Relaxed structures from a DFT study of an adatom of F on free-standing monolayer PdS2 (pentagonal)

They can include metastable forms and reference structures, such as a clean host or a free molecule. Learned potentials proposed many of the starting structures, and made any amorphous part.

A slab (FPd24S48, charge -1), relaxed in HSE06:
73
Lattice="16.2796 11.0471 0 -16.2796 11.0471 0 0 0 17" pbc="T T F"
S 4.277 6.742 6.84
S 2.68 9.511 6.849
S 8.13 9.52 6.845
S 4.284 12.29 6.838
S 9.712 6.747 6.86
S 13.572 9.538 6.948
S -1.148 12.262 6.887
S 9.725 12.285 6.894
S -8.169 15.016 6.938
S -2.732 15.031 6.884
S 2.698 15.058 6.875
S 8.138 15.056 6.91
S -1.143 17.799 6.888
S 2.669 3.942 6.977
S -2.668 3.984 7.034
S -1.109 6.712 7.032
S -6.562 6.758 6.973
S -8.162 9.521 6.99
S -2.726 9.494 6.95
S -6.589 12.271 6.955
S 4.274 17.844 6.965
S -1.1 1.223 7.143
S -13.596 9.578 7.097
S -12.093 12.31 7.155
Pd 2.157 6.126 7.54
Pd 7.558 6.143 7.496
Pd 4.837 8.904 7.451
Pd 10.271 8.902 7.496
Pd -3.291 11.658 7.546
Pd 2.141 11.67 7.478
Pd 7.564 11.672 7.481
Pd -6.01 14.428 7.545
Pd -0.58 14.42 7.502
Pd 4.845 14.437 7.496
Pd -3.294 17.186 7.507
Pd 4.83 3.405 7.63
Pd -8.719 6.149 7.576
Pd -3.271 6.133 7.638
Pd -6.005 8.907 7.603
Pd -0.567 8.893 7.57
Pd -8.734 11.675 7.623
Pd 12.994 11.668 7.623
Pd 10.282 14.43 7.559
Pd 2.129 17.196 7.554
Pd -0.582 19.936 7.605
Pd -11.441 8.93 7.661
Pd -0.552 3.375 7.809
Pd -14.195 11.682 7.893
S 5.406 5.573 8.138
S 6.981 8.298 8.085
S 0.004 11.057 8.139
S 5.41 11.058 8.085
S 1.574 13.818 8.118
S 6.99 13.814 8.128
S -5.445 16.587 8.136
S -0.027 16.566 8.142
S -3.868 19.333 8.147
S -3.863 2.772 8.239
S -5.436 5.524 8.223
S -9.283 8.292 8.243
S -3.852 8.295 8.228
S 1.593 8.3 8.152
S 10.822 11.046 8.161
S -5.436 11.064 8.207
S -9.284 13.834 8.246
S -3.853 13.819 8.156
S 5.406 16.577 8.175
S 0.058 5.536 8.312
S -10.868 11.075 8.317
S 1.555 19.317 8.261
S -0.068 22.031 8.404
S 1.5 2.745 8.748
F 0.634 2.077 10.162

A slab (FPd24S48, charge -2, net moment 1 μB), relaxed in r2SCAN+rVV10:
73
Lattice="16.2222 11.0517 0 -16.2222 11.0517 0 0 0 17" pbc="T T F"
S 4.253 6.742 6.837
S 9.678 6.742 6.792
S 2.653 9.513 6.818
S 8.087 9.524 6.788
S -1.123 12.263 6.823
S 4.27 12.296 6.799
S 9.701 12.285 6.817
S -2.721 15.036 6.802
S 2.67 15.072 6.815
S -1.111 17.813 6.822
S -6.528 6.758 6.912
S -2.712 9.485 6.897
S 13.537 9.546 6.878
S -6.563 12.27 6.902
S -8.16 15.027 6.9
S 8.1 15.066 6.852
S 4.261 17.861 6.942
S 2.631 3.938 6.989
S -2.646 3.977 7.003
S -1.084 6.713 7.01
S -8.149 9.533 6.954
S -1.061 1.23 7.112
S -13.566 9.587 7.083
S -12.043 12.313 7.155
Pd 4.816 8.911 7.438
Pd 10.236 8.903 7.434
Pd 7.531 11.681 7.438
Pd -3.265 17.189 7.445
Pd -8.696 6.155 7.537
Pd 7.522 6.152 7.471
Pd -3.268 11.653 7.498
Pd 2.132 11.676 7.46
Pd -5.989 14.433 7.494
Pd -0.575 14.422 7.457
Pd 4.825 14.449 7.461
Pd 10.247 14.432 7.506
Pd 2.118 17.205 7.536
Pd 4.81 3.407 7.642
Pd -3.25 6.125 7.614
Pd 2.14 6.13 7.567
Pd -5.983 8.912 7.559
Pd -0.56 8.895 7.56
Pd -8.712 11.686 7.605
Pd 12.964 11.667 7.578
Pd -0.572 19.945 7.582
Pd -11.403 8.94 7.659
Pd -0.542 3.377 7.813
Pd -14.142 11.69 7.901
S 6.965 8.308 8.068
S -0.004 11.066 8.132
S 5.375 11.065 8.083
S 10.778 11.05 8.11
S -3.827 13.822 8.099
S 1.578 13.829 8.109
S 6.97 13.822 8.093
S -5.431 16.596 8.091
S -0.038 16.569 8.122
S -3.84 19.339 8.09
S -3.842 2.761 8.214
S -5.43 5.526 8.193
S 5.374 5.577 8.165
S -9.244 8.294 8.231
S -3.83 8.291 8.199
S 1.602 8.309 8.182
S -5.426 11.072 8.182
S -9.246 13.847 8.245
S 5.37 16.584 8.18
S 0.043 5.542 8.348
S 1.557 19.319 8.285
S -10.837 11.078 8.354
S -0.074 22.038 8.417
S 1.522 2.758 8.754
F 0.612 2.053 10.212

A slab (FPd24S48, charge +1), relaxed in HSE06:
73
Lattice="16.2796 11.0471 0 -16.2796 11.0471 0 0 0 17" pbc="T T F"
S -1.161 1.228 7.224
S 2.713 4.016 7.237
S 4.262 6.75 7.249
S -13.595 9.482 7.228
S 8.108 9.503 7.248
S 13.52 9.489 7.218
S -11.955 12.224 7.204
S -6.574 12.26 7.249
S 9.694 12.269 7.249
S -8.162 15.034 7.231
S -1.158 17.782 7.237
S 4.281 17.774 7.239
S -2.757 3.981 7.285
S -6.58 6.74 7.258
S 9.693 6.741 7.251
S -1.181 6.761 7.261
S -8.164 9.502 7.252
S -2.742 9.507 7.277
S 2.689 9.51 7.263
S -1.16 12.264 7.268
S 4.268 12.263 7.26
S -2.745 15.021 7.251
S 2.684 15.02 7.254
S 8.111 15.022 7.259
Pd 4.853 3.349 7.833
Pd -14.133 11.639 7.823
Pd -0.608 3.395 7.898
Pd -8.731 6.129 7.883
Pd -3.318 6.137 7.907
Pd 7.545 6.136 7.875
Pd 2.099 6.154 7.877
Pd -11.441 8.883 7.869
Pd -6.02 8.894 7.893
Pd -0.593 8.903 7.905
Pd 4.838 8.898 7.889
Pd 10.258 8.893 7.876
Pd 12.971 11.647 7.859
Pd -8.723 11.654 7.878
Pd -3.309 11.659 7.904
Pd 2.118 11.659 7.901
Pd 7.547 11.655 7.885
Pd -6.019 14.416 7.878
Pd -0.595 14.418 7.889
Pd 4.835 14.415 7.889
Pd 10.258 14.419 7.895
Pd -3.308 17.177 7.875
Pd 2.124 17.176 7.87
Pd -0.603 19.937 7.851
S 1.535 2.737 8.254
S -3.877 2.742 8.529
S -5.469 5.527 8.536
S 5.393 5.51 8.493
S -0.062 5.567 8.54
S -9.297 8.281 8.507
S -3.875 8.288 8.535
S 1.566 8.297 8.531
S 6.991 8.29 8.52
S -10.867 11.03 8.51
S -5.461 11.049 8.529
S 5.398 11.047 8.522
S 10.828 11.045 8.5
S 16.256 11.044 8.467
S -0.033 11.056 8.539
S -9.288 13.814 8.489
S -3.872 13.814 8.521
S 1.556 13.814 8.526
S 6.984 13.807 8.523
S -5.457 16.57 8.511
S -0.027 16.574 8.505
S 5.4 16.567 8.516
S -3.871 19.33 8.502
S 1.544 19.329 8.492
F 1.88 2.992 9.796

A slab (FPd24S48, net moment 1 μB), relaxed in HSE06:
73
Lattice="16.2796 11.0471 0 -16.2796 11.0471 0 0 0 17" pbc="T T F"
S 4.268 6.743 6.907
S 9.705 6.749 6.908
S 2.688 9.511 6.888
S 8.124 9.517 6.902
S -6.584 12.264 6.948
S -1.156 12.268 6.902
S 4.28 12.283 6.89
S -8.168 15.028 6.935
S -2.737 15.036 6.912
S 2.694 15.048 6.919
S -1.148 17.802 6.948
S -6.571 6.749 6.994
S -1.145 6.729 7.008
S -8.166 9.509 6.993
S -2.739 9.498 6.951
S 13.552 9.521 6.995
S 9.716 12.282 6.952
S 8.129 15.042 6.961
S 4.277 17.816 6.989
S -1.126 1.227 7.121
S -2.71 3.977 7.055
S 2.684 3.971 7.059
S -13.599 9.532 7.069
S -12.035 12.266 7.091
Pd 7.554 6.145 7.539
Pd 4.839 8.903 7.516
Pd 2.131 11.666 7.517
Pd 7.556 11.666 7.542
Pd -0.588 14.42 7.536
Pd 4.84 3.383 7.625
Pd -8.724 6.14 7.61
Pd -3.294 6.136 7.645
Pd 2.13 6.14 7.584
Pd -6.012 8.903 7.612
Pd -0.583 8.9 7.57
Pd 10.265 8.899 7.555
Pd -8.726 11.665 7.617
Pd -3.299 11.661 7.557
Pd -6.015 14.423 7.552
Pd 4.84 14.428 7.551
Pd 10.271 14.428 7.615
Pd -3.301 17.185 7.557
Pd 2.126 17.186 7.593
Pd -0.591 19.938 7.645
Pd -11.44 8.909 7.661
Pd 12.982 11.66 7.656
Pd -0.588 3.388 7.775
Pd -14.163 11.65 7.796
S 5.402 11.054 8.145
S 5.406 5.55 8.181
S -3.859 8.299 8.236
S 1.577 8.308 8.177
S 6.987 8.299 8.153
S 10.817 11.045 8.218
S -5.444 11.062 8.213
S -0.015 11.06 8.16
S -9.279 13.828 8.228
S -3.862 13.817 8.174
S 1.563 13.812 8.16
S 6.985 13.809 8.191
S -5.453 16.576 8.173
S -0.028 16.562 8.193
S 5.403 16.57 8.222
S -3.877 19.327 8.211
S -3.874 2.763 8.287
S -5.451 5.531 8.262
S -0.006 5.565 8.31
S -9.286 8.288 8.258
S -10.856 11.054 8.308
S 1.552 19.316 8.283
S -0.045 22.057 8.376
S 1.51 2.727 8.493
F 1.067 2.338 10.112

A slab (FPd24S48, net moment 1 μB), relaxed in HSE06:
73
Lattice="16.2796 11.0471 0 -16.2796 11.0471 0 0 0 17" pbc="T T F"
S 9.7 6.748 7.042
S 2.688 9.503 7.048
S 8.118 9.509 7.047
S -1.151 12.27 7.036
S 4.277 12.27 7.04
S -2.736 15.035 7.037
S 2.693 15.035 7.048
S -1.133 1.229 7.11
S -2.734 3.986 7.117
S 2.666 3.964 7.146
S -6.574 6.745 7.081
S -1.15 6.742 7.093
S 4.267 6.734 7.069
S -13.586 9.509 7.108
S -8.163 9.506 7.076
S -2.737 9.505 7.06
S 13.551 9.515 7.072
S -11.994 12.261 7.105
S -6.579 12.268 7.051
S 9.707 12.274 7.067
S -8.168 15.03 7.05
S 8.12 15.033 7.068
S -1.147 17.799 7.057
S 4.28 17.797 7.078
Pd 4.84 3.366 7.727
Pd -8.725 6.135 7.705
Pd -3.303 6.14 7.724
Pd 2.117 6.141 7.733
Pd 7.551 6.137 7.679
Pd -11.434 8.896 7.725
Pd -6.012 8.901 7.701
Pd -0.588 8.902 7.694
Pd 4.838 8.894 7.676
Pd 10.267 8.899 7.679
Pd -8.722 11.66 7.704
Pd -3.298 11.663 7.675
Pd 2.128 11.66 7.669
Pd 7.554 11.659 7.681
Pd 12.984 11.664 7.715
Pd -6.014 14.423 7.671
Pd -0.587 14.422 7.668
Pd 4.84 14.42 7.682
Pd 10.266 14.423 7.712
Pd -3.299 17.186 7.674
Pd 2.128 17.182 7.696
Pd -0.584 19.944 7.71
Pd -0.582 3.387 7.772
Pd -14.138 11.658 7.764
S 5.406 5.53 8.331
S -9.283 8.286 8.342
S -3.863 8.298 8.334
S 1.565 8.302 8.329
S 6.989 8.29 8.306
S 5.402 11.048 8.299
S 10.83 11.048 8.323
S -5.446 11.058 8.315
S -0.022 11.059 8.303
S -9.282 13.817 8.327
S -3.863 13.817 8.297
S 1.562 13.811 8.299
S 6.987 13.809 8.318
S -5.449 16.575 8.298
S -0.024 16.57 8.312
S 5.405 16.568 8.329
S -3.866 19.334 8.314
S 1.56 19.326 8.349
S -3.872 2.762 8.36
S 1.558 2.756 8.381
S -5.453 5.53 8.35
S -0.03 5.558 8.389
S -10.861 11.046 8.36
S 16.254 11.043 8.368
F 2.288 3.374 9.964

A slab (FPd24S48, charge -1), relaxed in HSE06:
73
Lattice="16.2796 11.0471 0 -16.2796 11.0471 0 0 0 17" pbc="T T F"
S 9.714 6.747 6.85
S 8.132 9.52 6.832
S 4.288 12.289 6.821
S 2.702 15.059 6.85
S 4.278 6.74 6.858
S 2.682 9.509 6.855
S 13.578 9.543 6.936
S -1.144 12.261 6.879
S 9.73 12.287 6.875
S -8.167 15.018 6.941
S -2.728 15.033 6.869
S 8.145 15.058 6.888
S -1.14 17.804 6.868
S 4.278 17.85 6.942
S 2.671 3.942 7.008
S -2.658 3.987 7.041
S -6.555 6.762 6.962
S -8.156 9.525 6.982
S -2.72 9.493 6.954
S -6.585 12.272 6.953
S -1.101 6.712 7.052
S -13.592 9.585 7.092
S -1.093 1.228 7.15
S -12.089 12.314 7.169
Pd 7.563 6.145 7.498
Pd 4.841 8.905 7.453
Pd 10.274 8.903 7.481
Pd -3.286 11.66 7.543
Pd 2.146 11.672 7.47
Pd 7.569 11.674 7.463
Pd -6.005 14.43 7.539
Pd -0.576 14.422 7.484
Pd 4.849 14.438 7.471
Pd 10.287 14.431 7.544
Pd -3.289 17.188 7.491
Pd 2.134 17.199 7.53
Pd 4.836 3.407 7.649
Pd -3.266 6.135 7.644
Pd 2.16 6.128 7.566
Pd -8.714 6.15 7.555
Pd -11.436 8.933 7.65
Pd -6 8.909 7.598
Pd -0.562 8.896 7.582
Pd -8.729 11.677 7.622
Pd 12.998 11.671 7.614
Pd -0.577 19.938 7.593
Pd -0.547 3.376 7.829
Pd -14.191 11.684 7.904
S 6.988 8.303 8.081
S 10.824 11.048 8.143
S 0.01 11.064 8.138
S 5.416 11.063 8.072
S -3.846 13.822 8.145
S 1.579 13.824 8.098
S 6.994 13.818 8.105
S -5.439 16.59 8.125
S -0.021 16.569 8.118
S 5.41 16.578 8.147
S -3.864 19.336 8.13
S -3.862 2.772 8.234
S -5.434 5.524 8.214
S 5.414 5.576 8.154
S -9.278 8.291 8.228
S -3.849 8.297 8.231
S 1.599 8.306 8.168
S -5.431 11.066 8.204
S 1.56 19.316 8.246
S 0.061 5.538 8.339
S -10.861 11.073 8.319
S -9.276 13.835 8.253
S -0.065 22.028 8.408
S 1.505 2.745 8.768
F 0.638 2.065 10.179

A slab (FPd24S48, charge +1), relaxed in rev-vdW-DF2:
73
Lattice="16.3053 11.1023 0 -16.3053 11.1023 0 0 0 17" pbc="T T F"
S -1.154 1.235 7.196
S -2.765 4.011 7.241
S 2.733 4.048 7.174
S -6.579 6.785 7.241
S -1.168 6.805 7.199
S 4.297 6.803 7.196
S 9.729 6.792 7.23
S -13.608 9.538 7.228
S 13.548 9.546 7.212
S -8.17 9.562 7.237
S -2.742 9.572 7.228
S 2.707 9.58 7.209
S 8.131 9.568 7.229
S -11.956 12.298 7.181
S -6.568 12.336 7.218
S -1.144 12.344 7.232
S 4.295 12.347 7.243
S 9.724 12.345 7.239
S -8.164 15.125 7.198
S -2.74 15.114 7.23
S -1.143 17.886 7.234
S 4.302 17.878 7.247
S 2.698 15.115 7.252
S 8.129 15.113 7.257
Pd 4.869 3.38 7.822
Pd 2.121 6.191 7.829
Pd -14.144 11.71 7.834
Pd -0.601 3.42 7.871
Pd -8.734 6.171 7.907
Pd -3.307 6.176 7.891
Pd 7.57 6.178 7.871
Pd -11.448 8.942 7.897
Pd -6.016 8.948 7.893
Pd 10.286 8.949 7.89
Pd -0.581 8.954 7.867
Pd 4.859 8.954 7.876
Pd -8.725 11.726 7.88
Pd -3.301 11.728 7.891
Pd 2.135 11.729 7.892
Pd 7.57 11.724 7.9
Pd 13.001 11.713 7.871
Pd -6.016 14.499 7.876
Pd -0.583 14.5 7.895
Pd 4.855 14.501 7.915
Pd 10.287 14.502 7.909
Pd -3.301 17.273 7.89
Pd 2.137 17.274 7.9
Pd -0.593 20.049 7.877
S 1.544 2.759 8.241
S 5.408 5.55 8.503
S -0.046 5.601 8.524
S -3.859 8.337 8.545
S 1.584 8.342 8.513
S 7.015 8.337 8.545
S -10.876 11.102 8.546
S -5.459 11.111 8.547
S -0.025 11.11 8.544
S 10.851 11.107 8.544
S 16.282 11.11 8.509
S -9.286 13.894 8.509
S -3.862 13.887 8.546
S -5.459 16.656 8.543
S -3.863 19.432 8.548
S 1.561 19.433 8.549
S -3.865 2.766 8.558
S -5.464 5.563 8.566
S -9.293 8.333 8.554
S 5.413 11.107 8.553
S 1.572 13.884 8.561
S 7.011 13.88 8.573
S -0.022 16.66 8.555
S 5.417 16.659 8.575
F 1.917 3.067 9.826

A slab (FPd24S48, net moment 1 μB), relaxed in rev-vdW-DF2:
73
Lattice="16.3053 11.1023 0 -16.3053 11.1023 0 0 0 17" pbc="T T F"
S -6.579 6.79 7.113
S -1.136 6.784 7.147
S -8.18 9.568 7.119
S -2.735 9.564 7.12
S 2.698 9.559 7.143
S 8.13 9.559 7.148
S -6.581 12.345 7.127
S -1.14 12.343 7.126
S 4.293 12.338 7.13
S 9.728 12.337 7.131
S -2.736 15.121 7.137
S 2.696 15.118 7.132
S 8.132 15.113 7.12
S 4.29 17.894 7.134
S -1.116 1.231 7.201
S -2.724 4.007 7.152
S 2.683 3.994 7.226
S 4.288 6.778 7.178
S 9.723 6.787 7.158
S -13.621 9.562 7.173
S 13.575 9.562 7.172
S -12.005 12.335 7.227
S -8.181 15.116 7.165
S -1.137 17.901 7.163
Pd -8.735 6.172 7.773
Pd -3.298 6.172 7.785
Pd 2.131 6.172 7.839
Pd 7.569 6.172 7.826
Pd -11.456 8.947 7.805
Pd -6.019 8.949 7.769
Pd -0.582 8.95 7.792
Pd 4.853 8.946 7.809
Pd 10.288 8.947 7.807
Pd -8.737 11.723 7.794
Pd -3.298 11.724 7.776
Pd 2.136 11.722 7.787
Pd 7.571 11.723 7.791
Pd 13.01 11.723 7.81
Pd -6.017 14.499 7.797
Pd -0.58 14.501 7.791
Pd 4.853 14.499 7.783
Pd 10.289 14.499 7.78
Pd -3.297 17.277 7.807
Pd 2.138 17.276 7.8
Pd -0.579 20.055 7.849
Pd -0.578 3.4 7.857
Pd 4.852 3.393 7.867
Pd -14.161 11.712 7.94
S -5.459 5.559 8.429
S -9.293 8.331 8.434
S -3.864 8.333 8.428
S -5.455 11.106 8.43
S -0.022 11.111 8.441
S 5.414 11.11 8.448
S -3.859 13.88 8.441
S 1.576 13.881 8.443
S 7.011 13.885 8.437
S 5.417 16.658 8.438
S -3.865 2.782 8.454
S -0.032 5.57 8.492
S 5.415 5.558 8.498
S 1.571 8.34 8.465
S 7.01 8.336 8.472
S -10.873 11.092 8.496
S 10.849 11.11 8.45
S -9.285 13.877 8.484
S -5.453 16.655 8.462
S -0.016 16.656 8.461
S -3.865 19.432 8.472
S 1.586 19.434 8.483
S 1.567 2.811 8.579
S 16.247 11.107 8.557
F -13.554 11.229 9.887

A slab (FPd24S48, charge -1), relaxed in rev-vdW-DF2:
73
Lattice="16.3053 11.1023 0 -16.3053 11.1023 0 0 0 17" pbc="T T F"
S 4.282 6.776 6.823
S 9.728 6.784 6.83
S 2.681 9.56 6.821
S 8.139 9.571 6.815
S 4.294 12.352 6.801
S -2.74 15.112 6.846
S 2.698 15.136 6.833
S -6.568 6.796 6.928
S -2.732 9.544 6.914
S -8.179 9.572 6.943
S 13.593 9.591 6.912
S -6.596 12.336 6.912
S -1.146 12.327 6.851
S 9.745 12.349 6.858
S -8.188 15.099 6.901
S 8.149 15.133 6.867
S -1.141 17.897 6.855
S 4.284 17.936 6.917
S -2.674 4.007 6.999
S 2.663 3.965 6.952
S -1.108 6.753 6.998
S -1.091 1.237 7.102
S -13.624 9.627 7.051
S -12.106 12.373 7.102
Pd 2.154 6.16 7.547
Pd 7.57 6.174 7.496
Pd 4.845 8.948 7.452
Pd 10.287 8.946 7.491
Pd -3.296 11.717 7.534
Pd 2.144 11.728 7.47
Pd 7.576 11.729 7.473
Pd -6.019 14.5 7.532
Pd -0.581 14.493 7.491
Pd 4.853 14.507 7.48
Pd 10.298 14.5 7.547
Pd -3.299 17.272 7.498
Pd 2.132 17.281 7.538
Pd 4.839 3.418 7.623
Pd -8.732 6.178 7.555
Pd -3.278 6.165 7.626
Pd -0.568 8.94 7.568
Pd -11.459 8.972 7.638
Pd -6.014 8.952 7.585
Pd -8.747 11.732 7.604
Pd 13.015 11.727 7.611
Pd -0.582 20.039 7.597
Pd -0.553 3.394 7.789
Pd -14.212 11.74 7.865
S 6.997 8.337 8.112
S 5.414 11.109 8.104
S 1.581 13.884 8.132
S 7.005 13.88 8.141
S -5.449 5.548 8.234
S 5.409 5.592 8.17
S -9.294 8.328 8.247
S -3.856 8.333 8.243
S 1.602 8.337 8.181
S -5.448 11.115 8.217
S 0 11.111 8.161
S 10.837 11.098 8.178
S -3.856 13.884 8.169
S -0.03 16.645 8.157
S -5.457 16.665 8.154
S 5.412 16.654 8.181
S -3.869 19.427 8.164
S -3.865 2.781 8.256
S 0.049 5.561 8.335
S -10.887 11.123 8.321
S -9.298 13.898 8.257
S 1.563 19.409 8.274
S -0.065 22.145 8.418
S 1.52 2.763 8.723
F 0.626 2.083 10.199
